Relaxed structures from a DFT study of the reaction O-H* + O-AlMe2* → (O)2AlMe* + CH4 (later ligand exchange; following O-H* + AlMe3 → O-AlMe2* + CH4; the grafted Al is bonded to one O and one OH of the surface) on amorphous SiO2 with 4.1 OH per nm²

They can include metastable forms and reference structures, such as a clean host or a free molecule. Learned potentials proposed many of the starting structures, and made any amorphous part.

A slab (AlC2H17O60Si29), relaxed in r2SCAN+rVV10 with the first 34 atoms held:
109
Lattice="12.0481 0 0 -0.1842 12.0409 0 0 0 25" pbc="T T F"
H 6.495 8.504 6
H 1.397 2.37 6.221
H 5.891 4.253 6.189
H 11.44 11.547 6.236
O 0.269 11.591 6.618
O 0.771 2.226 6.933
O 8.161 3.645 7.092
H 10.633 4.226 7.212
Si 6.606 3.958 7.436
Si 6.571 8.685 7.449
Si 0.771 0.764 7.654
O 7.192 10.182 7.744
H 2.94 4.14 7.884
Si 9.444 3.98 8.027
O 5.941 2.668 8.148
O 7.549 7.546 8.092
O 5.076 8.57 8.086
O 2.237 0.405 8.21
O 6.488 5.182 8.481
O 9.145 0.083 8.704
O 11.695 0.874 8.784
O 9.067 5.368 8.81
O 3.884 10.753 8.875
O 9.703 2.679 8.951
Si 7.654 6.183 8.968
Si 7.948 10.878 9.001
Si 3.326 0.06 9.347
Si 10.2 1.178 9.301
Si 4.285 9.267 9.312
O 8.806 9.659 9.647
O 2.968 8.441 9.835
O 6.863 11.426 10.101
O 5.329 9.28 10.562
O 2.308 11.819 10.685
Si 3.001 4.287 9.332
O 2.978 5.883 9.467
O 4.475 1.167 9.666
Si 5.368 2.522 9.683
O 4.38 3.753 9.984
O 1.801 3.559 10.151
O 7.308 6.447 10.522
Si 2.845 7.019 10.577
O 10.315 1.072 10.903
O 6.501 2.653 10.872
Si 9.227 9.493 11.204
O 1.412 6.792 11.304
O 10.727 9.979 11.456
O 11.729 3.223 11.568
O 4.148 7.018 11.559
Si 1.299 3.281 11.671
O 9.011 7.984 11.71
Si 7.101 11.469 11.709
O 9.038 3.163 11.787
Si 10.44 2.326 11.929
Si 7.652 7.132 11.93
Si 4.949 8.402 11.907
Si 2.022 0.266 12.149
O 7.884 0.862 12.089
Si 7.601 2.441 12.062
O 8.233 10.399 12.093
O 1.966 1.898 12.23
O 0.343 11.771 12.363
O 6.406 8.022 12.487
O 1.694 4.548 12.629
O 5.864 11.214 12.719
Si 1.17 6.089 12.754
O 3.927 9.224 12.842
Si 11.478 10.521 12.78
O 7.954 6.073 13.103
O 11.693 6.103 13.33
O 0.29 9.257 13.289
O 2.762 11.594 13.278
O 10.677 1.766 13.414
O 7.262 2.772 13.64
O 1.952 7.108 13.76
O 10.427 11.124 13.873
Si 3.341 10.235 13.966
Si 1.153 8.404 14.373
Si 5.94 11.215 14.371
Si 10.347 0.584 14.468
H 7.638 4.28 14.639
Si 8.17 6.425 14.676
O 8.775 0.743 14.805
H 8.028 10.541 14.757
O 6.229 0.69 14.878
Si 7.467 1.721 14.948
Si 11.247 6.453 14.873
O 9.692 6.88 14.93
O 2.259 9.456 14.895
O 7.127 10.229 14.902
O 4.562 10.621 14.934
H 7.147 8.4 15.207
O 7.872 4.937 15.335
O 7.141 7.437 15.348
O 0.074 7.744 15.39
O 11.527 5.123 15.744
O 11.306 0.697 15.759
H 11.376 1.536 16.217
O 7.513 2.55 16.274
H 11.121 5.043 16.615
Al 7.597 4.113 17.062
H 5.084 4.605 17.068
H 10.089 3.764 17.674
C 5.914 4.796 17.755
H 9.619 5.467 17.94
H 5.954 5.878 17.913
C 9.286 4.424 18.023
H 5.643 4.346 18.714
H 9.191 4.24 19.097

A slab (AlC2H17O60Si29), relaxed in r2SCAN+rVV10 with the first 34 atoms held:
109
Lattice="12.0481 0 0 -0.1842 12.0409 0 0 0 25" pbc="T T F"
H 6.495 8.504 6
H 1.397 2.37 6.221
H 5.891 4.253 6.189
H 11.44 11.547 6.236
O 0.269 11.591 6.618
O 0.771 2.226 6.933
O 8.161 3.645 7.092
H 10.633 4.226 7.212
Si 6.606 3.958 7.436
Si 6.571 8.685 7.449
Si 0.771 0.764 7.654
O 7.192 10.182 7.744
H 2.94 4.14 7.884
Si 9.444 3.98 8.027
O 5.941 2.668 8.148
O 7.549 7.546 8.092
O 5.076 8.57 8.086
O 2.237 0.405 8.21
O 6.488 5.182 8.481
O 9.145 0.083 8.704
O 11.695 0.874 8.784
O 9.067 5.368 8.81
O 3.884 10.753 8.875
O 9.703 2.679 8.951
Si 7.654 6.183 8.968
Si 7.948 10.878 9.001
Si 3.326 0.06 9.347
Si 10.2 1.178 9.301
Si 4.285 9.267 9.312
O 8.806 9.659 9.647
O 2.968 8.441 9.835
O 6.863 11.426 10.101
O 5.329 9.28 10.562
O 2.308 11.819 10.685
Si 3.019 4.294 9.329
O 3.016 5.891 9.454
O 4.47 1.165 9.66
Si 5.369 2.514 9.671
O 4.389 3.749 9.987
O 1.813 3.592 10.157
O 7.322 6.408 10.541
Si 2.853 7.018 10.568
O 6.531 2.625 10.811
O 10.359 1.094 10.901
Si 9.196 9.478 11.217
O 1.41 6.777 11.274
O 11.733 3.279 11.549
O 10.683 9.987 11.515
O 4.134 7.029 11.575
Si 1.301 3.305 11.669
O 8.998 7.961 11.708
Si 7.108 11.497 11.705
O 9.048 3.186 11.761
Si 10.454 2.365 11.908
Si 4.954 8.404 11.91
O 7.976 0.865 12.023
Si 7.616 2.437 12.01
Si 7.649 7.094 11.959
Si 2.01 0.275 12.143
O 8.176 10.363 12.103
O 1.943 1.908 12.219
O 0.338 11.766 12.377
O 6.404 8.006 12.483
O 1.695 4.564 12.65
Si 1.189 6.113 12.741
O 5.86 11.341 12.722
Si 11.429 10.563 12.827
O 3.964 9.258 12.85
O 7.934 6.098 13.202
O 11.721 6.129 13.346
O 2.763 11.618 13.271
O 10.721 1.833 13.402
O 0.219 9.298 13.392
O 7.163 2.766 13.523
O 1.972 7.167 13.71
O 10.38 11.221 13.898
Si 3.372 10.276 13.961
Si 1.183 8.438 14.379
Si 5.94 11.328 14.376
Si 10.304 0.703 14.472
H 5.405 4.914 14.503
H 8.032 10.568 14.594
Si 8.219 6.621 14.721
O 9.723 7.236 14.743
O 8.739 0.897 14.794
Si 11.194 6.599 14.826
O 6.209 0.78 14.934
Si 7.411 1.872 14.894
O 2.289 9.489 14.889
O 7.138 10.332 14.869
O 4.576 10.69 14.935
H 7.077 8.559 15.116
O 7.141 7.612 15.339
O 0.173 7.713 15.436
C 5.22 4.881 15.582
H 4.41 4.157 15.729
O 8.248 5.31 15.734
O 11.249 0.982 15.756
O 11.008 5.299 15.801
H 11.69 4.628 15.871
H 9.152 5 15.944
H 4.831 5.86 15.875
O 7.452 2.782 16.171
H 11.094 0.497 16.567
Al 6.8 4.354 16.616
C 7.015 4.752 18.511
H 6.871 5.815 18.724
H 8.008 4.48 18.886
H 6.293 4.209 19.129

A slab (AlC2H17O60Si29), relaxed in r2SCAN+rVV10 with the first 34 atoms held:
109
Lattice="12.0481 0 0 -0.1842 12.0409 0 0 0 25" pbc="T T F"
H 6.495 8.504 6
H 1.397 2.37 6.221
H 5.891 4.253 6.189
H 11.44 11.547 6.236
O 0.269 11.591 6.618
O 0.771 2.226 6.933
O 8.161 3.645 7.092
H 10.633 4.226 7.212
Si 6.606 3.958 7.436
Si 6.571 8.685 7.449
Si 0.771 0.764 7.654
O 7.192 10.182 7.744
H 2.94 4.14 7.884
Si 9.444 3.98 8.027
O 5.941 2.668 8.148
O 7.549 7.546 8.092
O 5.076 8.57 8.086
O 2.237 0.405 8.21
O 6.488 5.182 8.481
O 9.145 0.083 8.704
O 11.695 0.874 8.784
O 9.067 5.368 8.81
O 3.884 10.753 8.875
O 9.703 2.679 8.951
Si 7.654 6.183 8.968
Si 7.948 10.878 9.001
Si 3.326 0.06 9.347
Si 10.2 1.178 9.301
Si 4.285 9.267 9.312
O 8.806 9.659 9.647
O 2.968 8.441 9.835
O 6.863 11.426 10.101
O 5.329 9.28 10.562
O 2.308 11.819 10.685
Si 3.001 4.287 9.331
O 2.983 5.883 9.461
O 4.476 1.166 9.665
Si 5.368 2.522 9.682
O 4.379 3.752 9.985
O 1.799 3.562 10.15
O 7.312 6.446 10.523
Si 2.847 7.017 10.572
O 10.312 1.071 10.903
O 6.502 2.654 10.87
Si 9.222 9.495 11.206
O 1.412 6.793 11.292
O 10.718 9.992 11.463
O 11.728 3.22 11.565
O 4.15 7.014 11.555
Si 1.298 3.283 11.671
O 9.01 7.986 11.715
Si 7.095 11.469 11.708
O 9.037 3.16 11.795
Si 10.441 2.324 11.931
Si 7.654 7.129 11.934
Si 4.949 8.399 11.906
Si 2.021 0.27 12.148
O 7.88 0.86 12.088
Si 7.598 2.439 12.062
O 8.224 10.397 12.097
O 1.97 1.901 12.226
O 0.34 11.78 12.364
O 6.404 8.017 12.488
O 1.687 4.554 12.625
Si 1.163 6.095 12.742
O 5.853 11.212 12.71
O 3.923 9.219 12.838
Si 11.473 10.533 12.785
O 7.958 6.069 13.106
O 11.683 6.13 13.303
O 0.287 9.268 13.287
O 2.758 11.591 13.276
O 10.683 1.763 13.414
O 7.249 2.768 13.639
O 1.948 7.112 13.749
O 10.432 11.134 13.893
Si 3.336 10.23 13.962
Si 1.147 8.404 14.364
Si 5.931 11.207 14.362
Si 10.332 0.605 14.476
H 7.614 4.27 14.65
Si 8.173 6.408 14.683
H 8.019 10.506 14.662
O 8.753 0.728 14.792
O 6.21 0.681 14.871
Si 7.449 1.712 14.943
Si 11.257 6.442 14.863
O 2.251 9.456 14.893
O 7.124 10.222 14.883
O 4.558 10.609 14.932
O 9.697 6.846 14.951
H 7.145 8.389 15.192
O 7.863 4.923 15.343
O 7.149 7.429 15.351
O 0.066 7.748 15.381
O 11.599 5.108 15.689
O 11.263 0.9 15.76
O 7.482 2.532 16.274
H 11.182 0.365 16.55
H 11.19 4.928 16.542
Al 7.67 4.078 17.076
H 5.19 4.704 17.23
H 10.174 3.632 17.49
C 9.422 4.289 17.942
C 6.061 4.809 17.884
H 9.778 5.327 17.912
H 6.164 5.876 18.106
H 5.81 4.315 18.827
H 9.391 4.029 19.003

A slab (AlC2H17O60Si29), relaxed in r2SCAN+rVV10 with the first 34 atoms held:
109
Lattice="12.0481 0 0 -0.1842 12.0409 0 0 0 25" pbc="T T F"
H 6.495 8.504 6
H 1.397 2.37 6.221
H 5.891 4.253 6.189
H 11.44 11.547 6.236
O 0.269 11.59 6.618
O 0.771 2.226 6.933
O 8.161 3.645 7.092
H 10.634 4.226 7.212
Si 6.606 3.958 7.436
Si 6.571 8.685 7.449
Si 0.771 0.764 7.654
O 7.192 10.182 7.744
H 2.94 4.14 7.884
Si 9.444 3.98 8.027
O 5.941 2.668 8.148
O 7.549 7.546 8.092
O 5.076 8.57 8.086
O 2.237 0.405 8.21
O 6.488 5.182 8.481
O 9.145 0.083 8.704
O 11.695 0.874 8.784
O 9.067 5.368 8.81
O 3.884 10.753 8.875
O 9.703 2.679 8.951
Si 7.654 6.183 8.968
Si 7.948 10.878 9
Si 3.326 0.06 9.346
Si 10.2 1.178 9.301
Si 4.285 9.267 9.312
O 8.806 9.659 9.647
O 2.968 8.441 9.835
O 6.863 11.426 10.101
O 5.329 9.28 10.562
O 2.308 11.819 10.685
Si 3 4.287 9.332
O 2.979 5.883 9.466
O 4.475 1.167 9.665
Si 5.368 2.522 9.683
O 4.379 3.753 9.984
O 1.8 3.56 10.15
O 7.31 6.446 10.522
Si 2.846 7.018 10.576
O 10.315 1.072 10.903
O 6.5 2.653 10.871
Si 9.226 9.494 11.204
O 1.412 6.791 11.301
O 10.726 9.981 11.457
O 11.729 3.224 11.568
O 4.149 7.017 11.559
Si 1.299 3.281 11.671
O 9.011 7.984 11.711
Si 7.1 11.469 11.709
O 9.037 3.164 11.787
Si 10.44 2.327 11.929
Si 7.653 7.131 11.931
Si 4.949 8.401 11.907
Si 2.021 0.267 12.149
O 7.884 0.862 12.088
Si 7.6 2.441 12.061
O 8.231 10.399 12.094
O 1.966 1.899 12.229
O 0.342 11.773 12.362
O 6.406 8.021 12.487
O 1.694 4.549 12.628
O 5.862 11.214 12.717
Si 1.169 6.09 12.751
O 3.927 9.223 12.841
Si 11.478 10.524 12.781
O 7.955 6.073 13.105
O 11.692 6.105 13.325
O 0.29 9.259 13.289
O 2.76 11.593 13.277
O 10.675 1.769 13.415
O 7.259 2.773 13.638
O 1.951 7.108 13.758
O 10.43 11.127 13.877
Si 3.341 10.234 13.965
Si 1.152 8.404 14.371
Si 5.938 11.216 14.369
Si 10.345 0.587 14.469
H 7.623 4.286 14.648
Si 8.17 6.426 14.679
O 8.771 0.743 14.802
H 8.026 10.557 14.772
O 6.225 0.691 14.875
Si 7.465 1.722 14.945
Si 11.25 6.45 14.871
O 9.695 6.87 14.936
O 2.258 9.455 14.895
O 7.127 10.233 14.902
O 4.561 10.62 14.933
H 7.154 8.409 15.198
O 7.86 4.942 15.342
O 7.146 7.446 15.346
O 0.073 7.744 15.388
O 11.543 5.118 15.734
O 11.298 0.706 15.764
H 11.379 1.553 16.207
O 7.509 2.551 16.271
H 11.144 5.032 16.607
Al 7.616 4.105 17.071
H 5.11 4.641 17.138
H 10.116 3.737 17.622
C 5.957 4.792 17.814
H 9.661 5.437 17.93
C 9.325 4.394 18.002
H 6.015 5.866 18.015
H 5.699 4.309 18.761
H 9.254 4.19 19.074

A slab (AlCH13O60Si29), relaxed in r2SCAN+rVV10 with the first 34 atoms held:
104
Lattice="12.0481 0 0 -0.1842 12.0409 0 0 0 25" pbc="T T F"
H 6.495 8.504 6
H 1.397 2.37 6.221
H 5.891 4.253 6.189
H 11.44 11.547 6.236
O 0.269 11.59 6.618
O 0.771 2.226 6.933
O 8.161 3.645 7.092
H 10.634 4.226 7.212
Si 6.606 3.958 7.436
Si 6.571 8.685 7.449
Si 0.771 0.764 7.654
O 7.192 10.182 7.744
H 2.94 4.14 7.884
Si 9.444 3.98 8.027
O 5.941 2.668 8.148
O 7.549 7.546 8.092
O 5.076 8.57 8.086
O 2.237 0.405 8.21
O 6.488 5.182 8.481
O 9.145 0.083 8.704
O 11.695 0.874 8.784
O 9.067 5.368 8.81
O 3.884 10.753 8.875
O 9.703 2.679 8.951
Si 7.654 6.183 8.968
Si 7.948 10.878 9
Si 3.326 0.06 9.346
Si 10.2 1.178 9.301
Si 4.285 9.267 9.312
O 8.806 9.659 9.647
O 2.968 8.441 9.835
O 6.863 11.426 10.101
O 5.329 9.28 10.562
O 2.308 11.819 10.685
Si 3.024 4.292 9.332
O 3.024 5.887 9.487
O 4.473 1.165 9.665
Si 5.369 2.516 9.665
O 4.395 3.751 9.988
O 1.831 3.555 10.146
O 7.315 6.375 10.546
Si 2.84 7.026 10.586
O 6.553 2.657 10.776
O 10.405 1.099 10.893
Si 9.18 9.469 11.221
O 1.396 6.778 11.279
O 11.752 3.296 11.538
O 10.688 9.91 11.521
O 4.102 7.072 11.618
O 9.099 3.213 11.745
Si 1.316 3.289 11.661
O 8.978 7.947 11.692
Si 7.131 11.538 11.714
O 8.063 0.897 11.89
Si 10.491 2.367 11.898
Si 7.666 2.452 11.934
Si 4.956 8.429 11.927
Si 7.636 7.084 11.951
Si 1.985 0.247 12.138
O 8.16 10.365 12.107
O 1.914 1.878 12.229
O 0.329 11.692 12.323
O 6.406 8.009 12.462
O 1.726 4.546 12.627
Si 1.17 6.08 12.736
Si 11.478 10.459 12.815
O 5.929 11.556 12.815
O 4.076 9.322 12.933
O 7.903 6.139 13.245
O 11.693 6.091 13.293
O 2.703 11.587 13.285
O 10.772 1.799 13.383
O 7.194 2.736 13.449
O 0.272 9.214 13.401
O 1.991 7.089 13.721
O 10.47 11.122 13.905
Si 3.372 10.299 14.017
Si 10.386 0.605 14.405
Si 1.189 8.332 14.421
Si 5.932 11.548 14.477
O 8.782 0.717 14.591
Si 8.2 6.837 14.693
O 9.724 7.342 14.688
Si 7.679 1.924 14.798
Si 11.101 6.459 14.789
O 2.324 9.405 14.907
H 7.964 10.834 14.931
O 7.065 10.486 14.995
O 4.523 10.927 14.964
O 6.367 0.981 15.126
H 7.072 8.829 15.057
O 7.118 7.863 15.233
O 0.158 7.533 15.421
O 10.692 5.104 15.547
O 11.229 0.781 15.773
O 8.331 2.968 15.802
O 8.062 5.623 15.857
H 11.499 1.66 16.041
H 7.163 5.51 16.189
Al 9.325 4.315 16.363
C 9.595 4.192 18.275
H 10.293 3.387 18.526
H 10.01 5.109 18.699
H 8.668 3.963 18.808

A slab (AlCH13O60Si29), relaxed in r2SCAN+rVV10 with the first 34 atoms held:
104
Lattice="12.0481 0 0 -0.1842 12.0409 0 0 0 25" pbc="T T F"
H 6.495 8.504 6
H 1.397 2.37 6.221
H 5.891 4.253 6.189
H 11.44 11.547 6.236
O 0.269 11.59 6.618
O 0.771 2.226 6.933
O 8.161 3.645 7.092
H 10.634 4.226 7.212
Si 6.606 3.958 7.436
Si 6.571 8.685 7.449
Si 0.771 0.764 7.654
O 7.192 10.182 7.744
H 2.94 4.14 7.884
Si 9.444 3.98 8.027
O 5.941 2.668 8.148
O 7.549 7.546 8.092
O 5.076 8.57 8.086
O 2.237 0.405 8.21
O 6.488 5.182 8.481
O 9.145 0.083 8.704
O 11.695 0.874 8.784
O 9.067 5.368 8.81
O 3.884 10.753 8.875
O 9.703 2.679 8.951
Si 7.654 6.183 8.968
Si 7.948 10.878 9
Si 3.326 0.06 9.346
Si 10.2 1.178 9.301
Si 4.285 9.267 9.312
O 8.806 9.659 9.647
O 2.968 8.441 9.835
O 6.863 11.426 10.101
O 5.329 9.28 10.562
O 2.308 11.819 10.685
Si 3.014 4.294 9.33
O 3.009 5.89 9.455
O 4.472 1.165 9.66
Si 5.366 2.515 9.672
O 4.386 3.749 9.988
O 1.81 3.586 10.157
O 7.318 6.415 10.536
Si 2.85 7.018 10.57
O 6.518 2.618 10.829
O 10.336 1.088 10.903
Si 9.205 9.47 11.212
O 1.409 6.782 11.277
O 11.725 3.266 11.54
O 10.693 9.984 11.499
O 4.14 7.022 11.569
Si 1.293 3.306 11.67
O 9 7.958 11.705
Si 7.107 11.481 11.702
O 9.033 3.175 11.772
Si 10.445 2.36 11.91
Si 4.957 8.398 11.907
Si 7.603 2.433 12.026
Si 7.654 7.087 11.961
Si 2.009 0.275 12.144
O 7.942 0.856 12.072
O 8.192 10.365 12.1
O 1.943 1.909 12.222
O 0.334 11.775 12.378
O 6.407 8.003 12.485
O 1.679 4.568 12.644
Si 1.169 6.12 12.745
O 5.856 11.281 12.706
O 3.955 9.245 12.843
Si 11.433 10.558 12.816
O 7.935 6.065 13.175
O 11.704 6.167 13.331
O 2.765 11.614 13.27
O 10.709 1.826 13.402
O 0.235 9.305 13.372
O 7.157 2.765 13.554
O 1.971 7.163 13.714
O 10.359 11.207 13.874
Si 3.364 10.262 13.956
Si 1.173 8.435 14.378
Si 5.954 11.248 14.353
Si 10.335 0.677 14.474
H 8.03 10.401 14.471
Si 8.245 6.518 14.723
O 9.708 7.23 14.719
Si 11.187 6.596 14.839
O 7.151 10.257 14.844
O 6.244 0.705 14.903
O 8.794 0.962 14.874
Si 7.407 1.821 14.883
O 2.286 9.483 14.89
O 4.58 10.655 14.93
H 7.05 8.419 15.129
O 7.116 7.475 15.35
O 0.158 7.733 15.43
O 8.32 5.201 15.646
O 11.326 0.76 15.748
O 11.181 5.301 15.813
H 10.286 4.958 15.939
H 11.51 1.621 16.129
O 7.281 2.702 16.204
Al 7.271 4.327 16.663
H 5.989 6.05 17.973
C 6.359 5.046 18.189
H 5.521 4.422 18.504
H 7.041 5.133 19.039

A slab (AlCH13O60Si29), relaxed in r2SCAN+rVV10 with the first 34 atoms held:
104
Lattice="12.0481 0 0 -0.1842 12.0409 0 0 0 25" pbc="T T F"
H 6.495 8.504 6
H 1.397 2.37 6.221
H 5.891 4.253 6.189
H 11.44 11.547 6.236
O 0.269 11.59 6.618
O 0.771 2.226 6.933
O 8.161 3.645 7.092
H 10.634 4.226 7.212
Si 6.606 3.958 7.436
Si 6.571 8.685 7.449
Si 0.771 0.764 7.654
O 7.192 10.182 7.744
H 2.94 4.14 7.884
Si 9.444 3.98 8.027
O 5.941 2.668 8.148
O 7.549 7.546 8.092
O 5.076 8.57 8.086
O 2.237 0.405 8.21
O 6.488 5.182 8.481
O 9.145 0.083 8.704
O 11.695 0.874 8.784
O 9.067 5.368 8.81
O 3.884 10.753 8.875
O 9.703 2.679 8.951
Si 7.654 6.183 8.968
Si 7.948 10.878 9
Si 3.326 0.06 9.346
Si 10.2 1.178 9.301
Si 4.285 9.267 9.312
O 8.806 9.659 9.647
O 2.968 8.441 9.835
O 6.863 11.426 10.101
O 5.329 9.28 10.562
O 2.308 11.819 10.685
Si 3.009 4.293 9.331
O 2.996 5.889 9.466
O 4.472 1.167 9.665
Si 5.367 2.521 9.675
O 4.38 3.751 9.985
O 1.806 3.579 10.157
O 7.324 6.416 10.537
Si 2.849 7.021 10.577
O 6.518 2.655 10.831
O 10.361 1.092 10.9
Si 9.196 9.471 11.214
O 1.411 6.787 11.295
O 10.697 9.965 11.481
O 11.733 3.267 11.568
O 4.134 7.031 11.579
Si 1.301 3.298 11.672
O 8.999 7.96 11.712
Si 7.115 11.501 11.705
O 9.057 3.187 11.782
Si 10.455 2.352 11.918
Si 4.963 8.402 11.91
O 7.978 0.878 11.977
Si 7.62 2.445 12.011
Si 7.655 7.083 11.968
Si 2.01 0.272 12.14
O 8.195 10.378 12.105
O 1.947 1.903 12.227
O 0.338 11.757 12.344
O 6.412 8.014 12.475
O 1.696 4.555 12.649
O 5.878 11.374 12.746
Si 1.178 6.102 12.751
Si 11.479 10.51 12.778
O 3.979 9.261 12.857
O 7.922 6.072 13.186
O 11.71 6.127 13.342
O 0.304 9.255 13.296
O 2.747 11.608 13.276
O 10.723 1.787 13.404
O 7.195 2.723 13.554
O 1.984 7.116 13.746
O 10.465 11.129 13.902
Si 3.363 10.267 13.964
Si 10.331 0.606 14.427
Si 1.19 8.408 14.366
Si 5.932 11.327 14.399
H 8.008 10.571 14.632
O 8.737 0.713 14.651
Si 8.168 6.54 14.748
Si 11.167 6.574 14.833
O 9.687 7.167 14.765
Si 7.497 1.77 14.862
O 2.288 9.467 14.892
O 7.114 10.318 14.889
O 4.554 10.713 14.943
O 6.228 0.774 15.003
H 7.096 8.551 15.043
O 7.109 7.612 15.287
O 0.134 7.738 15.405
O 8.092 5.277 15.696
O 11.177 0.927 15.773
O 11.121 5.271 15.82
H 11.927 4.763 15.94
O 7.782 2.593 16.185
H 11.241 0.247 16.446
Al 8.466 4.042 16.756
C 9.291 4.139 18.489
H 10.132 3.445 18.55
H 9.668 5.14 18.7
H 8.594 3.862 19.283

A slab (AlCH13O60Si29), relaxed in r2SCAN+rVV10 with the first 34 atoms held:
104
Lattice="12.0481 0 0 -0.1842 12.0409 0 0 0 25" pbc="T T F"
H 6.495 8.504 6
H 1.397 2.37 6.221
H 5.891 4.253 6.189
H 11.44 11.547 6.236
O 0.269 11.59 6.618
O 0.771 2.226 6.933
O 8.161 3.645 7.092
H 10.634 4.226 7.212
Si 6.606 3.958 7.436
Si 6.571 8.685 7.449
Si 0.771 0.764 7.654
O 7.192 10.182 7.744
H 2.94 4.14 7.884
Si 9.444 3.98 8.027
O 5.941 2.668 8.148
O 7.549 7.546 8.092
O 5.076 8.57 8.086
O 2.237 0.405 8.21
O 6.488 5.182 8.481
O 9.145 0.083 8.704
O 11.695 0.874 8.784
O 9.067 5.368 8.81
O 3.884 10.753 8.875
O 9.703 2.679 8.951
Si 7.654 6.183 8.968
Si 7.948 10.878 9
Si 3.326 0.06 9.346
Si 10.2 1.178 9.301
Si 4.285 9.267 9.312
O 8.806 9.659 9.647
O 2.968 8.441 9.835
O 6.863 11.426 10.101
O 5.329 9.28 10.562
O 2.308 11.819 10.685
Si 3.014 4.294 9.33
O 3.008 5.89 9.456
O 4.471 1.165 9.66
Si 5.366 2.515 9.672
O 4.386 3.749 9.988
O 1.81 3.585 10.156
O 7.318 6.415 10.536
Si 2.85 7.018 10.57
O 6.518 2.618 10.829
O 10.336 1.088 10.903
Si 9.205 9.47 11.212
O 1.409 6.782 11.276
O 11.725 3.266 11.542
O 10.694 9.983 11.499
O 4.14 7.022 11.569
Si 1.294 3.306 11.67
O 9 7.958 11.704
Si 7.107 11.481 11.703
O 9.034 3.175 11.77
Si 10.445 2.36 11.91
Si 4.957 8.398 11.907
Si 7.604 2.433 12.025
Si 7.654 7.087 11.961
Si 2.009 0.275 12.144
O 7.942 0.856 12.071
O 8.193 10.365 12.1
O 1.944 1.909 12.222
O 0.334 11.774 12.378
O 6.406 8.004 12.485
O 1.682 4.568 12.643
Si 1.17 6.12 12.745
O 5.856 11.281 12.707
O 3.955 9.245 12.843
Si 11.433 10.557 12.816
O 7.935 6.066 13.176
O 11.705 6.164 13.333
O 2.765 11.613 13.27
O 10.707 1.825 13.402
O 0.237 9.305 13.371
O 7.16 2.766 13.554
O 1.972 7.162 13.715
O 10.361 11.206 13.874
Si 3.364 10.262 13.956
Si 1.174 8.434 14.378
Si 5.954 11.25 14.354
Si 10.336 0.676 14.474
H 8.037 10.422 14.502
Si 8.245 6.521 14.723
O 9.71 7.23 14.719
Si 11.188 6.595 14.84
O 7.15 10.261 14.849
O 6.243 0.708 14.901
O 8.793 0.956 14.872
Si 7.409 1.82 14.882
O 2.287 9.483 14.89
O 4.58 10.655 14.93
H 7.054 8.426 15.124
O 7.119 7.483 15.348
O 0.16 7.732 15.43
O 8.316 5.206 15.648
O 11.327 0.758 15.748
O 11.181 5.302 15.815
H 10.285 4.961 15.946
H 11.508 1.617 16.133
O 7.288 2.702 16.203
Al 7.256 4.331 16.651
H 6.069 6.099 17.993
C 6.296 5.043 18.151
H 5.364 4.506 18.33
H 6.891 4.97 19.065

A slab (AlCH13O60Si29), relaxed in r2SCAN+rVV10 with the first 34 atoms held:
104
Lattice="12.0481 0 0 -0.1842 12.0409 0 0 0 25" pbc="T T F"
H 6.495 8.504 6
H 1.397 2.37 6.221
H 5.891 4.253 6.189
H 11.44 11.547 6.236
O 0.269 11.59 6.618
O 0.771 2.226 6.933
O 8.161 3.645 7.092
H 10.634 4.226 7.212
Si 6.606 3.958 7.436
Si 6.571 8.685 7.449
Si 0.771 0.764 7.654
O 7.192 10.182 7.744
H 2.94 4.14 7.884
Si 9.444 3.98 8.027
O 5.941 2.668 8.148
O 7.549 7.546 8.092
O 5.076 8.57 8.086
O 2.237 0.405 8.21
O 6.488 5.182 8.481
O 9.145 0.083 8.704
O 11.695 0.874 8.784
O 9.067 5.368 8.81
O 3.884 10.753 8.875
O 9.703 2.679 8.951
Si 7.654 6.183 8.968
Si 7.948 10.878 9
Si 3.326 0.06 9.346
Si 10.2 1.178 9.301
Si 4.285 9.267 9.312
O 8.806 9.659 9.647
O 2.968 8.441 9.835
O 6.863 11.426 10.101
O 5.329 9.28 10.562
O 2.308 11.819 10.685
Si 3.014 4.294 9.33
O 3.009 5.89 9.455
O 4.471 1.165 9.66
Si 5.366 2.515 9.672
O 4.386 3.749 9.988
O 1.809 3.586 10.156
O 7.318 6.416 10.535
Si 2.85 7.018 10.57
O 6.518 2.618 10.829
O 10.336 1.088 10.903
Si 9.205 9.47 11.212
O 1.409 6.783 11.277
O 11.725 3.265 11.542
O 10.693 9.983 11.498
O 4.14 7.022 11.568
Si 1.294 3.306 11.67
O 9.001 7.958 11.704
Si 7.107 11.48 11.702
O 9.034 3.175 11.773
Si 10.445 2.359 11.911
Si 4.958 8.398 11.907
Si 7.603 2.433 12.026
Si 7.654 7.087 11.96
Si 2.009 0.275 12.144
O 7.942 0.855 12.072
O 8.193 10.365 12.1
O 1.944 1.909 12.222
O 0.334 11.775 12.377
O 6.406 8.003 12.486
O 1.681 4.568 12.643
Si 1.17 6.12 12.745
O 5.856 11.28 12.707
O 3.955 9.246 12.843
Si 11.433 10.558 12.815
O 7.936 6.065 13.173
O 11.705 6.166 13.331
O 2.765 11.614 13.271
O 10.709 1.824 13.402
O 0.237 9.305 13.37
O 7.157 2.764 13.554
O 1.971 7.162 13.715
O 10.359 11.205 13.872
Si 3.364 10.262 13.956
Si 1.174 8.435 14.377
Si 5.954 11.248 14.354
Si 10.335 0.675 14.474
H 8.032 10.406 14.481
Si 8.246 6.515 14.721
O 9.708 7.23 14.718
Si 11.188 6.596 14.839
O 7.151 10.257 14.846
O 6.244 0.705 14.903
O 8.793 0.959 14.873
Si 7.407 1.82 14.884
O 2.286 9.483 14.89
O 4.58 10.654 14.93
H 7.05 8.413 15.131
O 7.117 7.47 15.352
O 0.158 7.735 15.43
O 8.323 5.197 15.642
O 11.326 0.754 15.748
O 11.183 5.304 15.815
H 10.289 4.954 15.934
H 11.508 1.611 16.136
O 7.283 2.7 16.205
Al 7.278 4.326 16.665
H 6.165 6.099 18.066
C 6.37 5.035 18.198
H 5.429 4.518 18.389
H 6.984 4.929 19.095
